Relaxed surfaces of Sr12Ga14O33 (I-4)

Miller indices refer to the conventional cell with roughly a = 12.7 Å, c = 12.6 Å. A slab's termination, or an adsorbate's site, needn't be the most stable one. Unless it was free, the lattice is the bulk crystal's, which may come from another functional.

A (121) slab (28 Ga, 66 O and 24 Sr atoms), relaxed in r2SCAN with the first 46 atoms held:
118
Lattice="10.9239 0 0 0.1336 17.8108 0 0 0 26.0949" pbc="T T F"
O 1.283 0.047 11.092
O 10.101 8.693 11.139
O 4.775 15.811 11.088
Ga 5.458 2.285 11.213
Ga 10.924 4.494 11.213
Sr 5.655 11.249 11.225
O 6.808 6.612 11.279
Sr 0.186 13.252 11.299
Ga 0.783 7.835 11.539
O 4.64 8.842 11.477
O 10.152 15.66 11.487
Ga 6.357 16.726 11.502
Ga 3.724 14.507 11.841
Ga 9.138 10.065 11.879
O 1.932 14.911 11.964
Ga 0.853 16.443 12.021
Ga 6.275 8.129 12.053
O 7.364 9.653 12.114
Sr 7.453 4.616 12.561
Sr 2.293 1.664 12.857
O 5.816 2.704 12.965
O 0.201 4.281 13.022
O 7.042 16.74 13.15
O 1.37 7.917 13.238
O 9.647 10.482 13.597
O 4.16 14.151 13.584
Sr 3.544 9.108 13.706
O 5.033 11.144 13.684
O 3.597 0.055 13.792
O 10.631 13.454 13.768
Sr 9.049 15.462 13.769
O 0.429 16.552 13.843
O 5.917 8.067 13.899
Sr 1.879 5.616 14.228
Sr 7.264 1.143 14.278
Ga 4.9 3.421 14.434
Ga 10.342 3.366 14.418
O 0.32 1.736 14.47
O 8.544 3.325 14.479
O 3.118 3.509 14.49
O 5.838 5.05 14.477
Sr 7.197 10.147 14.61
Ga 9.955 12.029 14.633
Ga 4.498 12.611 14.578
Sr 1.823 14.605 14.568
Sr 5.034 16.257 14.727
Sr 6.086 11.13 7.709
O 4.407 12.864 7.841
O 8.773 10.921 8.062
O 2.388 1.455 8.523
O 7.802 5.329 8.482
Sr 7.518 0.377 8.749
O 8.823 2.243 8.811
Sr 2.05 6.327 8.766
O 4.095 7.477 8.757
O 9.659 17.052 8.808
O 3.393 4.514 8.897
Sr 0.102 10.295 9.141
Sr 0.062 1.152 9.198
Sr 5.513 5.577 9.244
Ga 3.318 12.201 9.163
Sr 5.676 14.37 9.221
O 4.26 10.504 9.265
Ga 8.648 12.26 9.292
Ga 8.146 3.784 9.379
O 9.495 13.881 9.382
Ga 2.656 2.984 9.469
O 1.575 12.028 9.528
O 6.847 12.408 9.55
Ga 9.247 15.641 9.848
Ga 3.695 8.844 9.86
Sr 8.868 6.796 9.988
Sr 3.533 17.788 10.048
O 1.834 8.601 10.131
O 7.382 15.984 10.106
O 0.962 3.29 10.262
O 6.508 3.528 10.367
O 5.903 0.564 10.653
O 0.45 6.223 10.658
O 4.1 13.111 10.703
O 9.136 4.518 10.848
O 9.539 11.461 10.789
O 3.665 2.29 10.935
Sr 10.873 9.068 15.036
Ga 10.857 0.072 15.117
Ga 5.456 6.729 15.137
O 8.197 12.441 15.185
O 3.656 7.049 15.412
O 2.898 12.452 15.483
O 9.217 17.57 15.506
O 0.651 6.99 15.695
O 5.789 2.597 15.946
O 0.161 11.341 15.891
O 6.39 17.58 15.863
O 0.257 4.166 15.968
O 8.638 8.845 16.04
O 5.56 13.342 16.029
Ga 7.31 13.691 16.079
O 2.253 9.371 16.172
Sr 1.999 2.561 16.435
Sr 7.489 4.259 16.441
O 3.217 15.666 16.365
Ga 2.934 17.422 16.366
O 1.109 0.186 16.531
O 8.023 15.26 16.481
O 6.617 6.613 16.586
Ga 2.266 7.557 16.617
Ga 1.868 11.214 16.607
Ga 8.271 7.316 16.748
Ga 7.927 17.133 16.794
Ga 5.637 1.06 17.031
Ga 0.168 5.763 16.964
O 3.813 0.869 17.235
O 9.275 5.932 17.335
Sr 3.662 13.606 17.654
O 1.756 6.238 17.845
O 7.192 0.615 18.016
O 2.321 11.912 18.164

A (310) slab (42 Ga, 99 O and 36 Sr atoms), relaxed in r2SCAN with the first 62 atoms held:
177
Lattice="12.5364 0 0 -6.2682 20.005 0 0 0 27.3114" pbc="T T F"
O 1.969 11.389 11.609
Sr 1.534 18.616 11.701
O 2.792 16.369 11.784
Sr -1.534 13.617 11.926
O -2.433 15.961 11.907
Ga 1.372 7.151 12.037
O 0.942 13.946 12.053
Ga 4.485 17.1 12.053
O 7.279 5.066 12.219
Ga 8.051 6.74 12.219
O -3.992 13.162 12.229
O 3.992 18.919 12.156
O 5.258 2.905 12.251
O -0.308 7.821 12.528
Ga -1.372 17.282 12.464
O 4.299 9.708 12.701
Sr -4.745 15.684 12.698
Ga 10.965 0.487 12.798
Ga 1.572 15.487 12.828
O 9.744 6.47 12.95
O 7.074 8.105 12.866
Sr 4.745 0.617 12.995
O 0.308 16.791 13.135
O -0.806 11.554 13.212
O 2.433 1.408 13.272
O 0 4.001 13.315
Sr 2.272 4.001 13.315
Ga 6.268 4.001 13.315
Sr 10.264 4.001 13.315
O 2.433 6.594 13.358
O 5.463 16.453 13.418
O 6.576 11.216 13.496
Sr 4.745 7.385 13.635
O 9.744 1.532 13.68
Ga -1.572 7.515 13.832
Ga 7.84 12.52 13.802
O 0.806 19.902 13.764
Sr 1.524 12.323 13.932
O -1.969 18.299 13.929
O 12.228 0.181 14.102
Ga 4.896 10.725 14.166
Ga 8.051 1.262 14.411
O 7.279 2.936 14.411
O 5.258 5.097 14.38
O 2.276 14.845 14.401
O -2.276 9.088 14.474
Ga 1.372 0.851 14.593
Ga -1.783 10.907 14.577
O 7.211 14.061 14.577
O 3.835 12.046 14.723
Sr 4.734 14.39 14.704
O -3.476 11.638 14.847
Sr 7.802 9.391 14.929
O -4.299 16.618 15.021
O 5.326 9.264 15.258
Ga -3.134 18.005 15.316
Sr 0.208 18.005 15.316
Sr 6.06 18.005 15.316
O -0.942 6.74 15.373
O -4.299 19.391 15.61
Sr 1.534 6.613 15.702
O 2.792 4.366 15.785
O 8.93 8.393 7.776
Sr 7.743 10.53 7.76
Sr 4.691 5.243 8.003
O 3.848 7.752 7.975
O -2.393 10.856 8.169
O 2.305 5.244 8.317
O 4.973 14.915 8.334
O 7.054 5.82 8.423
Ga -2.127 9.018 8.497
O -0.276 19.706 8.573
Sr 1.576 7.424 8.701
O 0.107 16.48 8.689
Ga 0.629 18.185 8.678
Ga 7.775 7.33 8.928
Ga 4.76 8.881 8.881
O -4.802 16.583 8.884
O 6.556 8.86 8.998
Ga -4.678 18.38 9.026
O -2.89 18.487 9.02
Ga -1.778 12.258 9.073
O 9.655 1.943 9.205
Sr 2.844 15.936 9.217
O 5.427 3.487 9.289
O -0.702 8.513 9.324
Sr -2.21 16.233 9.344
O 2.303 18.336 9.306
O -5.736 19.702 9.314
Ga 6.131 15.819 9.376
Sr 4.848 12.928 9.516
O 2.578 13.508 9.475
O 0.121 3.286 9.598
O -2.846 13.596 9.611
Sr 4.352 19.735 9.554
Ga 1.502 4.465 9.743
O 7.258 11.735 9.686
Ga -1.649 19.628 9.748
Sr 7.826 3.716 9.777
O 4.33 10.315 9.902
O -0.323 12.205 10.083
Ga 10.941 2.808 10.15
O 5.112 17.036 10.306
O 8.672 7.459 10.522
Ga 7.988 13.209 10.463
O 3.908 1.048 10.587
Ga 4.405 2.877 10.604
O 0.914 6.073 10.609
Ga 1.431 12.875 10.627
O 6.699 14.481 10.612
Sr -1.531 6.297 10.771
Sr 1.356 1.462 10.917
O 2.715 3.615 10.863
O 10.019 4.226 10.862
O 2.016 8.612 10.968
O -0.936 18.573 11.19
O 11.502 1.361 11.302
Ga 3.141 10.008 11.336
Sr 6.629 9.901 11.386
Sr -0.129 9.964 11.404
Sr 10.987 1.631 15.919
O 0.926 1.957 16.045
O 10.14 3.967 15.997
Ga 4.468 5.12 16.054
O 3.924 6.959 16.105
Ga 7.646 15.201 16.07
O 8.607 1.042 16.208
O 0.984 12.986 16.205
O -1.156 10.98 16.28
Ga 1.824 14.645 16.26
Ga -1.375 5.311 16.518
O 5.946 15.822 16.475
O -1.96 17.665 16.66
Sr 7.746 3.591 16.796
Ga 4.613 8.518 16.795
Ga 1.634 3.449 16.888
O 3.532 14.354 16.878
O 0.828 16.02 16.87
O 8.747 8.302 17.023
Sr -1.364 8.702 16.95
O 0.351 4.832 17.14
O -3.664 14.545 17.134
O 5.53 19.481 17.331
Ga -0.116 12.127 17.394
Sr -3.413 12.281 17.434
O 5.305 4.503 17.527
O 3.465 9.786 17.521
O 0.346 19.102 17.468
Sr 4.845 12.029 17.635
O 7.139 10.759 17.667
Ga 7.776 0.488 17.796
O 1.057 7.859 17.85
Sr 1.611 0.384 17.895
Ga 4.834 15.277 17.911
Sr -1.543 15.443 17.864
Ga 1.776 9.506 17.967
O -1.716 6.437 18.095
O 5.821 8.114 18.064
Ga 7.425 9.076 18.234
Ga -1.369 18.64 18.195
Ga 4.249 18.646 18.21
O 8.123 5.364 18.29
Ga 9.01 6.897 18.31
O -1.313 13.083 18.288
O 6.992 1.964 18.442
O 0.618 10.732 18.4
O 3.854 0.07 18.478
O 2.217 2.803 18.466
O 4.027 16.885 18.486
Sr 4.658 2.279 18.578
O 5.52 13.885 18.765
O 2.768 19.465 18.771
Sr 1.425 17.281 18.854
Sr 0.34 6.004 19.106
Sr 6.176 6.078 19.144
O -0.889 17.292 19.304
O 8.142 7.98 19.571

A (100) slab (28 Ga, 66 O and 24 Sr atoms), relaxed in RPBE with the first 82 atoms held:
118
Lattice="12.7912 0 0 0 12.9271 0 0 0 29.809" pbc="T T F"
O 7.212 8.815 10.798
O 2.462 10.415 10.781
O 7.419 1.38 10.924
O 2.002 5.222 10.936
O 12.457 8.954 11.217
O 9.947 10.422 11.241
Ga 8.205 2.998 11.489
Ga 1.395 3.472 11.457
O 0 0 11.673
Sr 2.264 0 11.673
Ga 6.396 0 11.673
Sr 10.527 0 11.673
Ga 3.198 6.464 11.673
Sr 6.598 6.464 11.673
Sr 12.589 6.464 11.673
Ga 1.395 9.455 11.888
Ga 8.205 9.929 11.856
O 9.947 2.505 12.105
O 12.457 3.973 12.128
O 2.002 7.705 12.41
O 7.419 11.547 12.422
O 7.212 4.112 12.547
O 2.462 2.512 12.565
O 4.393 5.726 12.914
O 5.372 0.749 13.053
Sr 4.824 3.179 13.089
Ga 11.182 3.24 13.307
Sr 11.221 9.745 13.434
O 8.726 9.24 13.592
O 0.953 10.044 13.668
O 11.975 7.338 14.024
O 6.73 6.919 14.164
O 10.329 12.035 14.185
O 2.845 12.495 14.178
O 10.461 4.545 14.449
O 11.838 1.995 14.556
Ga 4.586 0.183 14.671
Ga 5.001 6.248 14.664
Sr 1.571 1.761 14.855
Ga 8.004 8.098 14.897
Ga 1.609 11.293 14.912
Sr 7.967 11.511 14.852
Sr 7.966 4.702 14.954
Sr 1.571 7.88 14.958
Ga 11.397 0.216 15.145
Ga 10.982 6.28 15.138
O 5.443 4.469 15.253
O 4.065 1.919 15.36
O 9.24 6.895 15.631
O 3.933 7.355 15.624
O 0.334 12.471 15.645
O 5.579 12.053 15.785
O 7.349 9.347 16.142
O 2.331 10.151 16.217
Sr 4.825 9.646 16.375
Ga 4.787 3.224 16.502
Sr 11.22 3.285 16.72
O 11.768 5.714 16.756
O 10.789 0.737 16.895
O 8.858 3.952 17.244
O 0.817 2.351 17.262
O 1.023 7.844 17.387
O 8.398 11.686 17.399
O 6.062 2.491 17.681
O 3.551 3.959 17.704
Ga 7.79 9.935 17.921
Ga 1.809 9.462 17.953
Sr 0.202 0 18.136
Sr 6.193 0 18.136
Ga 9.593 0 18.136
Ga 0 6.464 18.136
Sr 4.131 6.464 18.136
O 6.396 6.464 18.136
Sr 8.66 6.464 18.136
Ga 1.809 3.466 18.32
Ga 7.79 2.992 18.352
O 3.551 8.968 18.568
O 6.062 10.436 18.592
O 8.398 1.241 18.873
O 1.023 5.084 18.885
O 8.858 8.976 19.028
O 0.817 10.576 19.011
O 3.665 10.734 8.067
O 11.244 9.824 8.575
O 12.415 12.469 8.567
Sr 7.919 1.453 8.691
Sr 1.224 10.547 8.683
Ga 10.774 11.565 8.724
O 9.536 12.791 9.014
Ga 3.831 12.213 9.054
O 2.24 0.21 9.288
O 8.727 3.447 9.684
Ga 0.357 0.76 9.767
O 0.399 2.596 9.898
Sr 10.954 4.039 9.986
Sr 4.96 9.382 10.002
O 10.69 6.998 10.214
Ga 10.842 8.845 10.191
O 5.276 12.385 10.164
O 4.489 7.183 10.546
O 10.885 12.208 19.263
O 11.672 7.005 19.645
Ga 4.446 10.546 19.618
O 4.294 12.393 19.596
Sr 4.558 2.424 19.823
Sr 11.356 10.009 19.807
O 6.795 3.868 19.911
Ga 6.752 5.703 20.042
O 2.331 3.017 20.125
O 8.636 6.253 20.521
O 3.14 6.6 20.795
Ga 10.226 7.177 20.755
Sr 1.524 5.011 21.118
Ga 4.379 7.825 21.085
Sr 7.62 8.844 21.126
O 6.02 6.922 21.242
O 4.849 9.567 21.234
O 10.06 8.656 21.743

A (100) slab with C added as an adsorbate (1 C, 28 Ga, 66 O and 24 Sr atoms, net moment 2 μB), relaxed in RPBE with the first 96 atoms held:
119
Lattice="12.7912 0 0 0 12.9271 0 0 0 29.809" pbc="T T F"
O 3.665 10.734 6.817
O 11.244 9.824 7.325
O 12.415 12.469 7.317
Sr 7.919 1.453 7.441
Sr 1.224 10.547 7.433
Ga 10.774 11.565 7.474
Ga 3.831 12.213 7.804
O 9.536 12.791 7.764
O 2.24 0.21 8.038
O 8.727 3.447 8.434
Ga 0.357 0.76 8.517
O 0.399 2.596 8.648
Sr 10.954 4.039 8.736
Sr 4.96 9.382 8.752
Ga 10.842 8.845 8.941
O 5.276 12.385 8.914
O 10.69 6.998 8.964
O 4.489 7.183 9.296
O 7.212 8.815 9.548
O 2.462 10.415 9.531
O 7.419 1.38 9.674
O 2.002 5.222 9.686
O 12.457 8.954 9.967
O 9.947 10.422 9.991
Ga 8.205 2.998 10.239
Ga 1.395 3.472 10.207
O 0 0 10.423
Sr 2.264 0 10.423
Ga 6.396 0 10.423
Sr 10.527 0 10.423
Ga 3.198 6.464 10.423
Sr 6.598 6.464 10.423
Sr 12.589 6.464 10.423
Ga 1.395 9.455 10.638
Ga 8.205 9.929 10.606
O 9.947 2.505 10.855
O 12.457 3.973 10.878
O 2.002 7.705 11.16
O 7.419 11.547 11.172
O 2.462 2.512 11.315
O 7.212 4.112 11.297
O 4.393 5.726 11.664
O 5.372 0.749 11.803
Sr 4.824 3.179 11.839
Ga 11.182 3.24 12.057
Sr 11.221 9.745 12.184
O 8.726 9.24 12.342
O 0.953 10.044 12.418
O 11.975 7.338 12.774
O 6.73 6.919 12.914
O 10.329 12.035 12.935
O 2.845 12.495 12.928
O 10.461 4.545 13.199
O 11.838 1.995 13.306
Ga 4.586 0.183 13.421
Ga 5.001 6.248 13.414
Sr 1.571 1.761 13.605
Ga 8.004 8.098 13.647
Sr 7.967 11.511 13.602
Sr 7.966 4.702 13.704
Sr 1.571 7.88 13.708
Ga 1.609 11.293 13.662
Ga 11.397 0.216 13.895
Ga 10.982 6.28 13.888
O 5.443 4.469 14.003
O 4.065 1.919 14.11
O 9.24 6.895 14.381
O 3.933 7.355 14.374
O 0.334 12.471 14.395
O 5.579 12.053 14.535
O 7.349 9.347 14.892
O 2.331 10.151 14.967
Sr 4.825 9.646 15.125
Ga 4.787 3.224 15.252
Sr 11.22 3.285 15.47
O 11.768 5.714 15.506
O 10.789 0.737 15.645
O 0.817 2.351 16.012
O 8.858 3.952 15.994
O 1.023 7.844 16.137
O 8.398 11.686 16.149
O 6.062 2.491 16.431
O 3.551 3.959 16.454
Ga 1.809 9.462 16.703
Ga 7.79 9.935 16.671
Sr 0.202 0 16.886
Sr 6.193 0 16.886
Ga 9.593 0 16.886
Ga 0 6.464 16.886
Sr 4.131 6.464 16.886
O 6.396 6.464 16.886
Sr 8.66 6.464 16.886
Ga 7.79 2.992 17.102
Ga 1.809 3.466 17.07
O 3.551 8.968 17.318
O 6.062 10.436 17.342
C 9.593 4.063 17.284
O 8.295 1.253 17.481
O 1.176 5.193 17.456
O 0.664 10.572 17.581
O 8.886 8.93 17.72
O 10.848 12.261 18.062
O 4.265 12.384 18.327
Ga 4.457 10.545 18.382
Sr 11.277 10.04 18.535
Sr 4.496 2.473 18.594
O 6.71 3.882 18.63
O 11.787 6.797 18.558
Ga 6.724 5.712 18.786
O 2.259 3.076 18.883
O 8.548 6.393 19.316
Ga 10.254 7.133 19.516
O 2.953 6.715 19.717
Sr 1.301 5.141 19.765
O 5.905 6.906 19.943
Ga 4.282 7.854 19.883
Sr 7.617 8.768 19.856
O 4.836 9.579 19.994
O 10.09 8.655 20.443

A (100) slab with C added as an adsorbate (1 C, 28 Ga, 66 O and 24 Sr atoms), relaxed in RPBE with the first 96 atoms held:
119
Lattice="12.7912 0 0 0 12.9271 0 0 0 29.809" pbc="T T F"
O 3.665 10.734 6.817
O 11.244 9.824 7.325
O 12.415 12.469 7.317
Sr 7.919 1.453 7.441
Sr 1.224 10.547 7.433
Ga 10.774 11.565 7.474
Ga 3.831 12.213 7.804
O 9.536 12.791 7.764
O 2.24 0.21 8.038
O 8.727 3.447 8.434
Ga 0.357 0.76 8.517
O 0.399 2.596 8.648
Sr 10.954 4.039 8.736
Sr 4.96 9.382 8.752
Ga 10.842 8.845 8.941
O 5.276 12.385 8.914
O 10.69 6.998 8.964
O 4.489 7.183 9.296
O 7.212 8.815 9.548
O 2.462 10.415 9.531
O 7.419 1.38 9.674
O 2.002 5.222 9.686
O 12.457 8.954 9.967
O 9.947 10.422 9.991
Ga 8.205 2.998 10.239
Ga 1.395 3.472 10.207
O 0 0 10.423
Sr 2.264 0 10.423
Ga 6.396 0 10.423
Sr 10.527 0 10.423
Ga 3.198 6.464 10.423
Sr 6.598 6.464 10.423
Sr 12.589 6.464 10.423
Ga 1.395 9.455 10.638
Ga 8.205 9.929 10.606
O 9.947 2.505 10.855
O 12.457 3.973 10.878
O 2.002 7.705 11.16
O 7.419 11.547 11.172
O 2.462 2.512 11.315
O 7.212 4.112 11.297
O 4.393 5.726 11.664
O 5.372 0.749 11.803
Sr 4.824 3.179 11.839
Ga 11.182 3.24 12.057
Sr 11.221 9.745 12.184
O 8.726 9.24 12.342
O 0.953 10.044 12.418
O 11.975 7.338 12.774
O 6.73 6.919 12.914
O 10.329 12.035 12.935
O 2.845 12.495 12.928
O 10.461 4.545 13.199
O 11.838 1.995 13.306
Ga 4.586 0.183 13.421
Ga 5.001 6.248 13.414
Sr 1.571 1.761 13.605
Ga 8.004 8.098 13.647
Sr 7.967 11.511 13.602
Sr 7.966 4.702 13.704
Sr 1.571 7.88 13.708
Ga 1.609 11.293 13.662
Ga 11.397 0.216 13.895
Ga 10.982 6.28 13.888
O 5.443 4.469 14.003
O 4.065 1.919 14.11
O 9.24 6.895 14.381
O 3.933 7.355 14.374
O 0.334 12.471 14.395
O 5.579 12.053 14.535
O 7.349 9.347 14.892
O 2.331 10.151 14.967
Sr 4.825 9.646 15.125
Ga 4.787 3.224 15.252
Sr 11.22 3.285 15.47
O 11.768 5.714 15.506
O 10.789 0.737 15.645
O 0.817 2.351 16.012
O 8.858 3.952 15.994
O 1.023 7.844 16.137
O 8.398 11.686 16.149
O 6.062 2.491 16.431
O 3.551 3.959 16.454
Ga 1.809 9.462 16.703
Ga 7.79 9.935 16.671
Sr 0.202 0 16.886
Sr 6.193 0 16.886
Ga 9.593 0 16.886
Ga 0 6.464 16.886
Sr 4.131 6.464 16.886
O 6.396 6.464 16.886
Sr 8.66 6.464 16.886
Ga 7.79 2.992 17.102
Ga 1.809 3.466 17.07
O 3.551 8.968 17.318
O 6.062 10.436 17.342
O 8.339 1.252 17.56
O 1.005 5.103 17.557
O 8.815 8.942 17.78
O 10.91 12.069 17.932
O 11.681 7.123 18.317
O 2.414 12.302 18.259
Ga 4.49 10.203 18.434
Sr 11.067 9.755 18.504
C 3.628 12.123 18.519
Sr 4.581 2.74 18.621
O 4.469 0.182 18.708
O 6.899 3.807 18.681
O 2.266 3.087 18.887
Ga 6.87 5.62 18.88
O 8.681 6.255 19.268
O 3.271 6.416 19.501
Ga 10.453 6.864 19.737
Sr 1.411 5.044 19.829
Ga 4.557 7.509 20.016
Sr 7.776 8.578 19.987
O 5.051 9.259 20
O 6.145 6.603 20.289
O 10.154 8.523 20.471

A (100) slab (28 Ga, 66 O and 24 Sr atoms), relaxed in RPBE with the first 96 atoms held:
118
Lattice="12.7912 0 0 0 12.9271 0 0 0 29.809" pbc="T T F"
O 3.665 10.734 6.817
O 11.244 9.824 7.325
O 12.415 12.469 7.317
Sr 7.919 1.453 7.441
Sr 1.224 10.547 7.433
Ga 10.774 11.565 7.474
Ga 3.831 12.213 7.804
O 9.536 12.791 7.764
O 2.24 0.21 8.038
O 8.727 3.447 8.434
Ga 0.357 0.76 8.517
O 0.399 2.596 8.648
Sr 10.954 4.039 8.736
Sr 4.96 9.382 8.752
Ga 10.842 8.845 8.941
O 5.276 12.385 8.914
O 10.69 6.998 8.964
O 4.489 7.183 9.296
O 7.212 8.815 9.548
O 2.462 10.415 9.531
O 7.419 1.38 9.674
O 2.002 5.222 9.686
O 12.457 8.954 9.967
O 9.947 10.422 9.991
Ga 8.205 2.998 10.239
Ga 1.395 3.472 10.207
O 0 0 10.423
Sr 2.264 0 10.423
Ga 6.396 0 10.423
Sr 10.527 0 10.423
Ga 3.198 6.464 10.423
Sr 6.598 6.464 10.423
Sr 12.589 6.464 10.423
Ga 1.395 9.455 10.638
Ga 8.205 9.929 10.606
O 9.947 2.505 10.855
O 12.457 3.973 10.878
O 2.002 7.705 11.16
O 7.419 11.547 11.172
O 2.462 2.512 11.315
O 7.212 4.112 11.297
O 4.393 5.726 11.664
O 5.372 0.749 11.803
Sr 4.824 3.179 11.839
Ga 11.182 3.24 12.057
Sr 11.221 9.745 12.184
O 8.726 9.24 12.342
O 0.953 10.044 12.418
O 11.975 7.338 12.774
O 6.73 6.919 12.914
O 10.329 12.035 12.935
O 2.845 12.495 12.928
O 10.461 4.545 13.199
O 11.838 1.995 13.306
Ga 4.586 0.183 13.421
Ga 5.001 6.248 13.414
Sr 1.571 1.761 13.605
Ga 8.004 8.098 13.647
Sr 7.967 11.511 13.602
Sr 7.966 4.702 13.704
Sr 1.571 7.88 13.708
Ga 1.609 11.293 13.662
Ga 11.397 0.216 13.895
Ga 10.982 6.28 13.888
O 5.443 4.469 14.003
O 4.065 1.919 14.11
O 9.24 6.895 14.381
O 3.933 7.355 14.374
O 0.334 12.471 14.395
O 5.579 12.053 14.535
O 7.349 9.347 14.892
O 2.331 10.151 14.967
Sr 4.825 9.646 15.125
Ga 4.787 3.224 15.252
Sr 11.22 3.285 15.47
O 11.768 5.714 15.506
O 10.789 0.737 15.645
O 0.817 2.351 16.012
O 8.858 3.952 15.994
O 1.023 7.844 16.137
O 8.398 11.686 16.149
O 6.062 2.491 16.431
O 3.551 3.959 16.454
Ga 1.809 9.462 16.703
Ga 7.79 9.935 16.671
Sr 0.202 0 16.886
Sr 6.193 0 16.886
Ga 9.593 0 16.886
Ga 0 6.464 16.886
Sr 4.131 6.464 16.886
O 6.396 6.464 16.886
Sr 8.66 6.464 16.886
Ga 7.79 2.992 17.102
Ga 1.809 3.466 17.07
O 3.551 8.968 17.318
O 6.062 10.436 17.342
O 1.153 5.177 17.462
O 8.339 1.274 17.575
O 0.659 10.561 17.589
O 8.883 8.933 17.735
O 10.855 12.265 18.065
O 4.259 12.362 18.325
Ga 4.455 10.53 18.376
Sr 11.275 10.055 18.53
Sr 4.529 2.517 18.568
O 11.791 6.704 18.576
O 6.795 3.873 18.664
Ga 6.748 5.703 18.787
O 2.27 3.078 18.885
O 8.634 6.286 19.28
Ga 10.279 7.118 19.532
O 3.096 6.63 19.592
Sr 1.358 5.139 19.759
Ga 4.368 7.817 19.865
Sr 7.647 8.782 19.862
O 6.005 6.9 19.995
O 4.867 9.554 19.988
O 10.105 8.641 20.448
